Relaxed structures from a DFT study of the Si vacancy at the C core of the basal 30° Shockley partial in SiC (P63mc)

They can include metastable forms and reference structures, such as a clean host or a free molecule. Learned potentials proposed many of the starting structures, and made any amorphous part.

The defect in the dipole's cell (C448Si447, charge +2), relaxed in r2SCAN:
895
Lattice="19.1785 -20.1684 -0.681 18.2296 20.1684 0.7312 0 0 12.3107" pbc="T T T"
C 20.711 -0.312 0.018
Si 17.143 0.311 0.034
Si 20.819 -2.201 0.139
C 15.387 -0.337 0.088
C 17.271 -17.958 0.188
Si 20.833 -17.33 0.193
C 20.886 -15.441 0.247
C 20.899 -5.353 0.246
Si 19.107 -4.731 0.234
C 19.055 -2.835 0.165
C 24.44 -2.796 0.192
Si 15.494 -2.227 0.202
Si 26.22 -2.155 0.214
C 15.552 -15.436 0.283
Si 19.112 -14.808 0.258
C 19.14 -12.914 0.29
C 24.497 -12.921 0.312
Si 15.586 -12.29 0.325
Si 20.924 -12.288 0.291
C 15.593 -10.406 0.327
C 20.932 -10.397 0.303
Si 17.371 -9.775 0.304
Si 22.713 -9.761 0.323
C 17.364 -7.882 0.288
C 22.707 -7.859 0.318
Si 15.586 -7.268 0.304
Si 20.919 -7.245 0.286
C 15.566 -5.382 0.279
Si 13.788 -4.771 0.322
Si 24.475 -4.698 0.281
C 13.745 -2.876 0.295
Si 10.277 -2.341 0.341
C 13.806 -12.905 0.365
Si 26.285 -12.3 0.357
C 10.257 -10.393 0.43
C 26.286 -10.398 0.382
Si 12.038 -9.779 0.379
Si 28.07 -9.767 0.447
C 12.034 -7.897 0.362
Si 10.255 -7.294 0.422
Si 26.285 -7.214 0.39
C 10.253 -5.419 0.427
C 26.281 -5.3 0.358
C 28.067 -7.854 0.473
Si 8.485 -4.79 0.501
Si 29.895 -4.704 0.537
C 8.496 -2.897 0.538
C 31.673 -5.35 0.592
C 29.936 -2.8 0.595
Si 8.654 0.325 0.621
C 3.225 -2.843 0.667
Si 5.001 -2.221 0.654
Si 31.754 -2.196 0.682
C 5.079 -0.325 0.756
C 31.871 -0.298 0.827
Si 3.324 0.316 0.779
Si 35.423 0.321 0.833
Si 30.148 0.358 0.892
C 3.425 2.204 0.872
Si 7.033 2.811 0.938
C 8.838 2.154 0.981
C 30.206 2.244 1.02
Si 33.743 2.846 0.957
C 7.082 4.699 0.991
Si 5.294 5.348 0.963
Si 28.492 2.969 1.145
Si 10.693 5.299 1.111
Si 32.021 5.376 1.068
C 10.687 7.213 1.117
C 12.485 4.658 1.237
C 28.486 4.817 1.165
Si 26.707 5.423 1.245
C 26.708 7.296 1.234
Si 12.47 7.852 1.198
Si 28.487 7.904 1.175
C 12.464 9.753 1.21
Si 24.926 10.4 1.23
C 24.93 12.283 1.226
Si 12.473 12.921 1.243
C 24.993 2.258 1.324
Si 12.506 2.722 1.328
C 23.18 4.755 1.325
Si 16.074 5.348 1.321
Si 21.4 5.375 1.343
C 16.05 7.243 1.277
C 21.383 7.266 1.309
Si 17.826 7.876 1.301
Si 23.152 7.899 1.285
C 17.817 9.765 1.29
C 23.149 9.777 1.267
Si 14.248 10.388 1.257
Si 19.596 10.399 1.292
C 14.253 12.29 1.278
C 19.604 12.293 1.299
Si 17.828 12.914 1.306
Si 23.159 12.909 1.272
C 17.854 14.805 1.337
C 23.177 14.794 1.303
Si 16.083 15.437 1.335
Si 21.411 15.431 1.338
C 14.327 2.171 1.409
C 19.702 2.215 1.43
Si 17.912 2.836 1.426
Si 23.213 2.871 1.378
C 17.862 4.724 1.355
C 16.134 17.333 1.396
Si 17.925 17.963 1.415
C 23.351 -0.297 1.538
Si 19.805 0.32 1.539
Si 25.069 0.37 1.459
C 18.004 19.859 1.493
C 18.057 -0.325 1.577
Si 14.447 0.289 1.591
C 19.931 -17.959 1.718
Si 18.167 -17.328 1.736
C 16.395 -2.852 1.74
C 21.733 -2.821 1.7
Si 18.152 -2.214 1.692
Si 23.502 -2.185 1.697
C 18.215 -15.44 1.791
Si 16.448 -14.805 1.822
Si 21.789 -14.812 1.796
C 21.817 -12.914 1.827
Si 18.252 -12.291 1.834
Si 23.603 -12.29 1.849
C 18.261 -10.404 1.841
Si 20.039 -9.769 1.839
C 20.032 -7.872 1.826
Si 18.25 -7.256 1.82
C 18.228 -5.367 1.785
C 23.583 -5.333 1.821
Si 16.445 -4.747 1.8
Si 21.783 -4.719 1.779
C 27.201 -2.729 1.824
C 16.471 -12.914 1.855
Si 12.925 -12.277 1.915
C 12.928 -10.401 1.909
C 23.608 -10.394 1.868
Si 14.704 -9.776 1.87
Si 25.392 -9.758 1.912
C 14.696 -7.886 1.852
C 25.387 -7.846 1.919
Si 12.916 -7.276 1.89
Si 23.597 -7.231 1.861
C 12.898 -5.387 1.879
Si 27.189 -4.666 1.905
Si 12.852 -2.298 1.853
C 12.778 -0.468 1.925
Si 9.364 -9.777 1.978
C 9.363 -7.9 1.967
Si 7.591 -7.277 2.025
Si 28.966 -7.227 2.03
C 7.602 -5.397 2.049
C 28.975 -5.318 2.046
Si 11.115 -4.775 1.952
C 11.07 -2.839 1.961
Si 5.841 -4.748 2.108
Si 7.673 -2.251 2.122
Si 29.039 -2.176 2.13
Si 32.583 -4.724 2.154
C 5.886 -2.85 2.165
C 32.631 -2.825 2.22
Si 2.35 -2.208 2.216
C 7.843 -0.354 2.195
Si 34.434 -2.203 2.261
C 2.422 -0.313 2.294
Si 0.667 0.32 2.314
Si 6.023 0.298 2.284
C 29.228 -0.287 2.409
C 34.518 -0.307 2.359
Si 32.763 0.331 2.392
C 6.122 2.182 2.443
Si 4.338 2.826 2.429
Si 27.61 0.549 2.49
C 32.845 2.219 2.491
C 4.391 4.717 2.485
Si 9.78 2.739 2.616
Si 31.1 2.867 2.563
C 9.787 4.649 2.618
C 31.125 4.75 2.612
Si 7.996 5.318 2.555
C 8.005 7.226 2.58
Si 9.791 7.852 2.647
C 27.606 2.359 2.701
Si 29.371 5.418 2.695
C 13.371 7.221 2.749
C 29.375 7.292 2.704
C 9.786 9.757 2.674
Si 11.569 10.392 2.74
Si 25.834 2.928 2.835
C 25.825 4.793 2.803
Si 13.389 5.315 2.782
Si 24.048 5.401 2.848
C 18.719 7.254 2.847
C 24.042 7.283 2.822
Si 15.151 7.862 2.803
Si 20.491 7.886 2.845
Si 25.815 7.905 2.78
C 15.142 9.756 2.802
C 20.485 9.771 2.829
C 25.815 9.778 2.761
Si 16.924 10.393 2.826
Si 22.261 10.403 2.81
C 11.57 12.3 2.767
C 16.932 12.29 2.84
C 22.269 12.292 2.813
Si 15.153 12.914 2.827
Si 20.495 12.915 2.839
C 11.594 2.111 2.879
C 22.353 2.23 2.936
Si 15.23 2.815 2.941
C 15.185 4.704 2.857
C 20.525 4.736 2.894
Si 18.742 5.361 2.887
C 15.179 14.808 2.858
C 20.519 14.803 2.87
Si 18.75 15.435 2.886
C 18.798 17.33 2.944
C 26.047 -0.254 3.02
C 17.031 2.201 2.973
Si 20.571 2.849 2.955
C 15.41 -0.346 3.14
C 20.699 -0.312 3.098
Si 17.153 0.307 3.092
Si 22.442 0.337 3.056
C 19.052 -2.835 3.245
Si 20.815 -2.201 3.219
C 17.27 -17.957 3.265
Si 20.834 -17.331 3.269
C 20.886 -15.442 3.324
Si 19.113 -14.809 3.335
C 20.897 -5.354 3.325
Si 19.106 -4.732 3.313
C 24.447 -2.788 3.269
Si 15.499 -2.234 3.271
Si 26.232 -2.139 3.296
Si 11.773 0.247 3.324
C 15.552 -15.435 3.36
C 13.806 -12.905 3.442
C 19.14 -12.914 3.368
C 24.497 -12.92 3.389
Si 15.586 -12.29 3.401
Si 20.924 -12.289 3.368
C 15.593 -10.407 3.402
C 20.932 -10.398 3.38
Si 17.372 -9.776 3.381
Si 22.713 -9.762 3.401
C 12.034 -7.897 3.44
C 17.366 -7.885 3.364
C 22.706 -7.861 3.396
Si 15.589 -7.272 3.381
Si 20.919 -7.246 3.364
C 15.572 -5.39 3.354
C 26.282 -5.301 3.436
Si 13.794 -4.787 3.405
Si 24.477 -4.694 3.359
C 13.761 -2.911 3.371
C 10.256 -10.391 3.508
C 26.287 -10.401 3.459
Si 12.037 -9.779 3.455
Si 28.07 -9.767 3.524
Si 10.254 -7.293 3.491
Si 26.284 -7.214 3.468
C 10.249 -5.419 3.5
C 28.067 -7.854 3.55
Si 8.478 -4.791 3.59
Si 29.893 -4.701 3.619
Si 10.231 -2.32 3.611
C 31.671 -5.348 3.669
C 8.477 -2.914 3.65
C 3.225 -2.842 3.737
C 29.93 -2.795 3.681
Si 5.003 -2.22 3.723
Si 31.747 -2.19 3.765
C 5.088 -0.323 3.795
Si 3.329 0.315 3.835
C 31.845 -0.293 3.915
Si 8.598 0.27 3.853
Si 35.423 0.321 3.91
C 3.427 2.204 3.946
Si 30.099 0.365 3.998
Si 7.032 2.811 4.021
Si 33.742 2.847 4.034
Si 5.295 5.348 4.04
C 8.81 2.143 4.08
C 30.2 2.244 4.101
C 7.079 4.7 4.071
Si 32.02 5.376 4.146
Si 7.108 7.864 4.114
C 10.215 -0.512 4.183
Si 28.476 2.935 4.236
C 28.482 4.801 4.243
Si 10.697 5.301 4.188
C 10.688 7.212 4.194
C 12.497 4.68 4.315
Si 26.708 5.419 4.323
C 26.708 7.295 4.312
Si 12.471 7.85 4.273
Si 28.486 7.906 4.252
C 12.464 9.751 4.287
C 23.149 9.778 4.344
Si 14.248 10.389 4.334
Si 24.926 10.401 4.307
C 24.931 12.284 4.302
Si 12.472 12.922 4.321
Si 23.159 12.91 4.347
C 24.992 2.262 4.398
Si 12.535 2.789 4.408
C 17.861 4.723 4.433
C 23.179 4.755 4.402
Si 16.072 5.345 4.397
Si 21.4 5.375 4.42
C 16.049 7.241 4.354
C 21.383 7.266 4.386
Si 17.825 7.875 4.378
Si 23.151 7.899 4.363
C 17.817 9.764 4.367
Si 19.596 10.399 4.369
C 14.253 12.291 4.355
C 19.604 12.293 4.377
Si 17.828 12.914 4.384
C 17.854 14.805 4.415
C 23.178 14.795 4.375
Si 16.083 15.437 4.413
Si 21.412 15.432 4.412
Si 25.095 0.374 4.525
C 14.352 2.183 4.487
C 19.7 2.214 4.509
Si 17.91 2.834 4.503
Si 23.215 2.87 4.453
C 16.134 17.333 4.472
Si 17.925 17.963 4.492
C 23.358 -0.29 4.598
Si 19.797 0.32 4.62
C 18.004 19.859 4.572
C 18.043 -0.323 4.661
Si 14.539 0.292 4.664
C 19.934 -17.96 4.795
Si 18.168 -17.33 4.813
C 16.389 -2.849 4.822
C 21.733 -2.821 4.776
Si 18.147 -2.212 4.772
Si 23.502 -2.178 4.77
C 12.853 -0.38 4.779
C 18.215 -15.441 4.869
Si 16.447 -14.806 4.9
Si 21.786 -14.809 4.873
C 16.47 -12.914 4.933
C 21.816 -12.913 4.905
Si 18.252 -12.291 4.912
Si 23.603 -12.291 4.927
C 18.26 -10.403 4.919
C 23.609 -10.394 4.946
Si 14.709 -9.782 4.948
Si 20.039 -9.769 4.917
C 14.707 -7.899 4.93
C 20.031 -7.872 4.905
Si 18.248 -7.256 4.898
Si 23.597 -7.231 4.938
C 18.226 -5.367 4.864
C 23.583 -5.334 4.897
Si 16.442 -4.745 4.879
Si 21.784 -4.718 4.856
C 27.196 -2.733 4.902
Si 12.881 -2.276 4.899
Si 12.925 -12.276 4.992
C 12.928 -10.4 4.987
Si 25.392 -9.758 4.989
C 9.366 -7.892 5.045
C 25.388 -7.846 4.996
Si 12.932 -7.297 4.97
C 12.929 -5.432 4.96
Si 11.158 -4.846 5.026
Si 27.188 -4.664 4.983
C 11.171 -3.015 5.029
Si 9.365 -9.773 5.056
Si 7.589 -7.278 5.105
Si 28.966 -7.226 5.107
C 7.593 -5.404 5.13
C 28.974 -5.319 5.125
Si 5.83 -4.755 5.186
Si 32.584 -4.724 5.231
C 5.848 -2.867 5.246
Si 7.604 -2.25 5.204
Si 29.021 -2.152 5.216
C 32.635 -2.826 5.294
Si 2.358 -2.208 5.294
Si 34.435 -2.202 5.337
C 7.615 -0.354 5.301
C 2.443 -0.312 5.371
C 34.523 -0.307 5.432
Si 0.677 0.318 5.391
Si 5.929 0.309 5.372
C 29.154 -0.26 5.499
Si 32.771 0.332 5.462
C 6.099 2.192 5.522
Si 4.33 2.836 5.507
C 32.846 2.22 5.567
Si 31.099 2.867 5.638
C 4.386 4.723 5.562
Si 7.999 5.317 5.631
Si 9.796 2.749 5.678
C 9.794 4.657 5.694
C 31.125 4.751 5.689
C 8.006 7.226 5.658
Si 9.791 7.853 5.724
C 27.587 2.372 5.779
Si 29.372 5.421 5.764
C 13.371 7.226 5.829
C 29.376 7.295 5.779
C 9.786 9.757 5.752
C 25.816 9.78 5.838
Si 11.569 10.393 5.816
C 11.569 12.301 5.844
C 10.244 -0.519 5.91
C 11.632 2.151 5.94
Si 25.833 2.933 5.907
C 15.186 4.709 5.94
C 25.819 4.799 5.881
Si 13.391 5.324 5.865
Si 24.047 5.404 5.926
C 18.72 7.255 5.924
C 24.041 7.285 5.9
Si 15.152 7.864 5.881
Si 20.492 7.886 5.923
Si 25.815 7.906 5.856
C 15.143 9.757 5.879
C 20.486 9.771 5.907
Si 16.925 10.393 5.903
Si 22.262 10.404 5.888
C 16.932 12.291 5.918
C 22.27 12.294 5.89
Si 15.153 12.914 5.904
Si 20.496 12.916 5.917
C 15.179 14.807 5.935
C 20.521 14.804 5.948
C 22.357 2.23 6.014
Si 15.233 2.821 6.023
Si 20.574 2.849 6.032
C 20.526 4.736 5.971
Si 18.743 5.361 5.964
Si 18.752 15.436 5.964
C 18.802 17.332 6.021
C 25.948 -0.285 6.062
Si 22.453 0.337 6.125
Si 27.588 0.555 6.137
C 17.032 2.204 6.057
C 15.395 -0.334 6.249
C 20.707 -0.312 6.174
Si 11.864 0.268 6.209
Si 17.147 0.31 6.191
C 17.27 -17.958 6.342
Si 20.833 -17.331 6.347
C 19.054 -2.835 6.322
C 24.432 -2.8 6.346
Si 20.818 -2.201 6.296
C 15.552 -15.436 6.438
C 20.886 -15.442 6.402
Si 19.112 -14.809 6.413
C 19.14 -12.914 6.446
Si 20.924 -12.289 6.446
C 17.364 -7.881 6.443
Si 20.919 -7.245 6.442
C 15.565 -5.38 6.435
C 20.898 -5.353 6.402
Si 19.107 -4.731 6.39
Si 24.472 -4.698 6.436
C 13.746 -2.869 6.449
Si 15.496 -2.224 6.358
Si 26.207 -2.143 6.36
C 13.805 -12.905 6.52
C 24.499 -12.923 6.467
Si 15.586 -12.29 6.481
C 15.593 -10.406 6.483
C 20.932 -10.398 6.458
C 26.287 -10.4 6.536
Si 12.037 -9.779 6.535
Si 17.37 -9.774 6.459
Si 22.713 -9.761 6.478
C 12.033 -7.898 6.52
C 22.706 -7.86 6.474
Si 15.585 -7.266 6.459
Si 26.284 -7.213 6.546
C 26.28 -5.299 6.515
Si 13.787 -4.764 6.478
Si 10.253 -2.322 6.499
C 10.257 -10.393 6.586
Si 28.07 -9.766 6.601
C 28.067 -7.853 6.628
Si 10.255 -7.29 6.578
C 10.252 -5.416 6.584
C 31.673 -5.349 6.746
Si 8.482 -4.786 6.655
Si 29.896 -4.701 6.693
C 8.491 -2.905 6.695
Si 8.671 0.254 6.747
C 3.225 -2.843 6.822
C 29.939 -2.8 6.75
Si 5.002 -2.221 6.809
Si 31.755 -2.193 6.837
C 5.081 -0.325 6.91
Si 3.328 0.315 6.934
C 31.878 -0.297 6.982
Si 35.422 0.321 6.987
C 3.424 2.204 7.026
Si 30.146 0.347 7.054
C 8.844 2.121 7.136
Si 7.044 2.796 7.087
Si 33.742 2.846 7.111
C 7.086 4.69 7.146
Si 5.298 5.343 7.116
C 30.201 2.243 7.175
Si 32.019 5.375 7.223
Si 7.108 7.865 7.191
Si 28.482 2.975 7.297
C 28.489 4.827 7.319
Si 10.695 5.305 7.266
C 10.688 7.216 7.272
Si 28.486 7.904 7.33
C 12.493 4.684 7.4
Si 26.708 5.424 7.398
C 16.051 7.245 7.432
C 26.707 7.298 7.389
Si 12.471 7.857 7.351
Si 23.152 7.899 7.441
C 12.464 9.756 7.364
C 17.818 9.765 7.445
C 23.149 9.778 7.422
Si 14.249 10.39 7.412
Si 19.596 10.4 7.447
Si 24.926 10.4 7.386
C 14.254 12.291 7.433
C 24.93 12.283 7.382
Si 12.473 12.922 7.398
Si 23.159 12.909 7.427
C 24.998 2.253 7.478
Si 12.522 2.788 7.486
Si 23.22 2.868 7.533
C 17.864 4.725 7.51
C 23.181 4.754 7.48
Si 16.077 5.351 7.475
Si 21.401 5.374 7.499
C 21.383 7.265 7.464
Si 17.827 7.877 7.456
C 19.605 12.293 7.455
Si 17.828 12.915 7.461
C 17.854 14.805 7.492
C 23.177 14.794 7.459
Si 16.083 15.437 7.49
Si 21.412 15.431 7.493
C 16.133 17.334 7.55
Si 25.071 0.356 7.606
C 14.335 2.189 7.572
C 19.705 2.215 7.587
Si 17.916 2.838 7.581
Si 17.925 17.963 7.57
C 18.005 19.859 7.648
C 18.06 -0.323 7.737
C 23.345 -0.297 7.693
Si 19.809 0.321 7.698
Si 18.153 -2.212 7.849
Si 14.454 0.301 7.758
C 19.932 -17.96 7.873
Si 18.167 -17.329 7.891
C 18.215 -15.441 7.946
Si 21.789 -14.813 7.95
C 18.227 -5.366 7.941
Si 21.782 -4.719 7.935
C 16.395 -2.847 7.898
C 21.731 -2.822 7.856
Si 23.5 -2.184 7.851
C 12.655 -0.351 7.858
Si 16.447 -14.806 7.977
C 16.471 -12.915 8.01
C 21.817 -12.915 7.982
Si 18.252 -12.291 7.99
Si 23.603 -12.29 8.003
C 18.26 -10.403 7.997
C 23.609 -10.394 8.023
Si 14.704 -9.775 8.025
Si 20.039 -9.768 7.994
C 14.696 -7.884 8.007
C 20.031 -7.872 7.982
Si 12.916 -7.273 8.045
Si 18.249 -7.255 7.975
Si 23.597 -7.231 8.017
C 12.898 -5.383 8.033
C 23.582 -5.334 7.977
Si 16.444 -4.742 7.956
C 27.207 -2.72 7.975
Si 12.837 -2.238 7.976
Si 12.925 -12.277 8.071
C 12.928 -10.401 8.065
Si 9.364 -9.777 8.133
Si 25.392 -9.757 8.066
C 9.363 -7.9 8.122
C 25.388 -7.846 8.074
Si 11.12 -4.768 8.104
Si 27.192 -4.658 8.059
C 11.077 -2.835 8.11
Si 7.591 -7.277 8.182
Si 28.966 -7.225 8.184
C 7.602 -5.397 8.206
C 28.976 -5.317 8.201
Si 5.841 -4.75 8.263
Si 32.584 -4.724 8.309
C 5.885 -2.853 8.323
Si 7.672 -2.258 8.274
Si 29.052 -2.164 8.29
C 32.633 -2.825 8.375
Si 2.351 -2.209 8.372
Si 34.435 -2.203 8.416
C 7.846 -0.363 8.357
Si 6.029 0.293 8.436
C 2.428 -0.313 8.453
C 34.523 -0.307 8.515
Si 0.67 0.319 8.471
Si 32.769 0.329 8.547
Si 27.637 0.551 8.511
C 29.274 -0.293 8.597
C 6.122 2.179 8.595
C 32.847 2.218 8.645
Si 4.338 2.824 8.58
C 4.391 4.716 8.639
Si 31.099 2.865 8.714
Si 7.994 5.32 8.707
C 8.005 7.228 8.736
Si 9.768 2.746 8.756
C 9.786 4.655 8.77
C 31.125 4.75 8.768
Si 29.372 5.42 8.849
Si 9.79 7.857 8.8
C 9.786 9.76 8.829
C 27.62 2.368 8.863
Si 13.398 5.343 8.934
C 13.375 7.238 8.903
C 29.376 7.294 8.861
Si 25.816 7.905 8.935
C 25.815 9.778 8.917
Si 11.569 10.394 8.895
C 11.57 12.302 8.922
C 11.59 2.135 9.029
Si 25.851 2.924 8.983
C 15.189 4.715 9.014
C 20.526 4.736 9.05
C 25.827 4.792 8.957
Si 18.743 5.362 9.043
Si 24.051 5.4 9.002
C 18.72 7.255 9.002
C 24.042 7.283 8.978
Si 15.155 7.869 8.958
Si 20.492 7.886 9.001
C 15.144 9.761 8.957
C 20.486 9.771 8.985
Si 16.926 10.395 8.981
Si 22.261 10.403 8.966
C 16.933 12.292 8.995
C 22.269 12.292 8.968
Si 15.154 12.915 8.982
Si 20.496 12.915 8.995
C 15.179 14.808 9.013
C 20.519 14.803 9.026
Si 18.751 15.436 9.042
C 17.035 2.206 9.13
C 22.357 2.23 9.092
Si 15.239 2.828 9.098
Si 20.574 2.849 9.111
C 18.798 17.331 9.099
C 26.062 -0.246 9.166
Si 17.153 0.313 9.249
Si 22.451 0.337 9.212
C 15.401 -0.333 9.292
C 20.706 -0.311 9.259
C 17.271 -17.958 9.42
Si 20.835 -17.332 9.424
C 19.053 -2.834 9.402
C 24.45 -2.787 9.422
Si 15.495 -2.223 9.426
Si 20.817 -2.2 9.375
Si 26.236 -2.124 9.441
Si 11.797 0.282 9.449
C 15.553 -15.436 9.516
C 20.887 -15.442 9.479
Si 19.113 -14.809 9.49
C 19.14 -12.914 9.523
C 24.496 -12.919 9.544
Si 20.924 -12.289 9.523
C 20.932 -10.398 9.536
Si 17.37 -9.774 9.536
C 17.363 -7.881 9.519
Si 15.585 -7.266 9.536
Si 20.918 -7.245 9.52
C 15.565 -5.378 9.509
C 20.897 -5.353 9.481
Si 19.106 -4.731 9.469
Si 24.479 -4.692 9.513
C 13.745 -2.867 9.505
C 13.806 -12.905 9.598
Si 15.587 -12.29 9.557
Si 26.284 -12.299 9.587
C 15.593 -10.406 9.557
C 26.286 -10.398 9.613
Si 12.038 -9.779 9.61
Si 22.713 -9.762 9.556
C 12.034 -7.896 9.595
C 22.706 -7.861 9.552
Si 10.255 -7.293 9.646
Si 26.285 -7.213 9.622
C 26.283 -5.298 9.59
Si 13.787 -4.765 9.551
C 10.257 -10.391 9.664
Si 28.07 -9.766 9.679
C 28.067 -7.853 9.705
C 10.252 -5.417 9.654
Si 8.483 -4.792 9.744
Si 10.257 -2.341 9.749
C 31.673 -5.351 9.825
Si 29.896 -4.705 9.774
C 8.491 -2.905 9.805
C 29.938 -2.805 9.838
C 3.226 -2.842 9.894
Si 5.005 -2.223 9.878
Si 31.753 -2.191 9.921
C 5.103 -0.326 9.96
Si 3.334 0.314 9.995
Si 8.588 0.3 9.988
C 31.866 -0.295 10.078
Si 35.425 0.321 10.066
Si 30.123 0.356 10.134
C 3.429 2.203 10.102
C 8.798 2.159 10.225
Si 7.019 2.819 10.169
Si 33.743 2.846 10.189
C 7.074 4.705 10.224
Si 5.291 5.351 10.193
C 30.21 2.24 10.259
Si 10.693 5.314 10.338
Si 32.021 5.375 10.3
C 10.687 7.221 10.347
C 10.218 -0.501 10.39
Si 28.488 2.935 10.375
C 28.485 4.801 10.403
Si 12.472 7.856 10.43
Si 28.486 7.906 10.408
C 12.465 9.755 10.443
Si 12.536 2.825 10.537
C 12.501 4.711 10.456
Si 26.711 5.417 10.476
C 16.05 7.245 10.511
C 21.383 7.266 10.542
C 26.709 7.294 10.467
Si 17.826 7.876 10.534
Si 23.152 7.898 10.518
C 17.817 9.765 10.523
C 23.15 9.778 10.5
Si 14.249 10.39 10.49
Si 19.596 10.399 10.525
Si 24.926 10.4 10.462
C 14.254 12.291 10.511
C 19.604 12.293 10.533
C 24.931 12.284 10.459
Si 12.474 12.921 10.476
Si 17.828 12.915 10.54
Si 23.159 12.909 10.503
C 23.178 14.794 10.531
C 14.347 2.199 10.642
C 25.001 2.265 10.553
Si 23.22 2.87 10.608
C 17.861 4.725 10.59
C 23.181 4.754 10.558
Si 16.073 5.35 10.555
Si 21.401 5.375 10.576
C 17.855 14.805 10.571
Si 16.083 15.437 10.568
Si 21.412 15.431 10.568
C 16.134 17.333 10.628
Si 17.925 17.963 10.648
Si 25.118 0.382 10.665
C 19.701 2.215 10.665
Si 17.911 2.837 10.661
C 18.005 19.858 10.728
C 12.876 -0.423 10.783
C 18.041 -0.321 10.816
C 23.379 -0.289 10.763
Si 14.537 0.317 10.832
Si 19.798 0.321 10.777
C 21.739 -2.819 10.932
Si 18.146 -2.211 10.927
Si 23.51 -2.178 10.924
C 19.934 -17.961 10.95
Si 18.168 -17.33 10.969
C 18.215 -15.441 11.024
Si 21.785 -14.809 11.029
C 18.224 -5.365 11.019
Si 16.44 -4.742 11.033
Si 21.785 -4.717 11.011
C 16.385 -2.845 10.975
Si 16.448 -14.806 11.055
C 16.47 -12.914 11.088
C 21.815 -12.912 11.06
Si 12.925 -12.276 11.148
Si 18.252 -12.29 11.067
Si 23.602 -12.289 11.082
C 12.929 -10.4 11.142
C 18.26 -10.403 11.074
C 23.609 -10.393 11.101
Si 14.709 -9.781 11.102
Si 20.039 -9.768 11.072
Si 25.392 -9.757 11.144
C 14.707 -7.898 11.084
C 20.03 -7.872 11.06
Si 12.933 -7.295 11.122
Si 18.248 -7.255 11.053
Si 23.598 -7.23 11.093
C 12.931 -5.426 11.109
C 23.584 -5.333 11.052
Si 27.189 -4.665 11.137
C 27.199 -2.731 11.057
Si 12.87 -2.273 11.071
Si 9.365 -9.773 11.211
C 9.366 -7.892 11.2
C 25.388 -7.845 11.151
Si 11.16 -4.853 11.182
C 11.174 -3.018 11.184
Si 7.59 -7.279 11.26
Si 28.966 -7.228 11.263
C 7.595 -5.4 11.284
C 28.974 -5.321 11.28
Si 5.83 -4.758 11.342
Si 32.585 -4.726 11.386
C 5.851 -2.868 11.402
Si 7.606 -2.261 11.356
Si 2.357 -2.209 11.449
Si 29.025 -2.166 11.364
C 32.637 -2.828 11.452
Si 34.436 -2.203 11.494
C 7.642 -0.359 11.46
C 2.443 -0.313 11.527
Si 0.676 0.318 11.547
Si 5.93 0.312 11.545
C 29.17 -0.268 11.642
C 34.527 -0.308 11.592
Si 32.778 0.331 11.618
C 6.101 2.193 11.679
C 32.851 2.219 11.724
Si 4.327 2.837 11.663
C 4.386 4.724 11.718
Si 9.759 2.783 11.813
Si 31.106 2.868 11.789
C 9.775 4.685 11.844
C 31.127 4.751 11.845
Si 7.986 5.333 11.785
C 8 7.235 11.813
C 10.077 -0.555 11.879
C 27.595 2.36 11.939
Si 29.374 5.42 11.92
C 29.376 7.293 11.936
Si 9.789 7.854 11.88
C 9.786 9.758 11.908
C 11.58 2.356 12.041
C 25.823 4.795 12.037
Si 13.387 5.322 12.024
C 13.37 7.226 11.986
Si 15.151 7.864 12.038
Si 25.816 7.905 12.011
C 15.142 9.757 12.035
C 25.816 9.779 11.994
Si 11.569 10.393 11.973
Si 22.262 10.404 12.043
C 11.57 12.301 12
C 22.27 12.294 12.046
Si 25.83 2.933 12.065
C 15.184 4.711 12.096
C 20.526 4.736 12.126
Si 18.743 5.362 12.12
Si 24.048 5.403 12.08
C 18.72 7.255 12.08
C 24.042 7.284 12.056
Si 20.492 7.886 12.078
C 20.486 9.771 12.062
Si 16.925 10.393 12.059
C 16.932 12.29 12.073
Si 15.154 12.914 12.06
Si 20.496 12.915 12.072
C 15.18 14.807 12.091
C 20.521 14.804 12.103
Si 18.752 15.436 12.119
Si 27.616 0.551 12.157
C 17.027 2.204 12.211
C 22.358 2.23 12.168
Si 15.227 2.826 12.182
Si 20.574 2.849 12.188
C 18.802 17.332 12.177
C 25.991 -0.277 12.255
Si 22.458 0.338 12.281
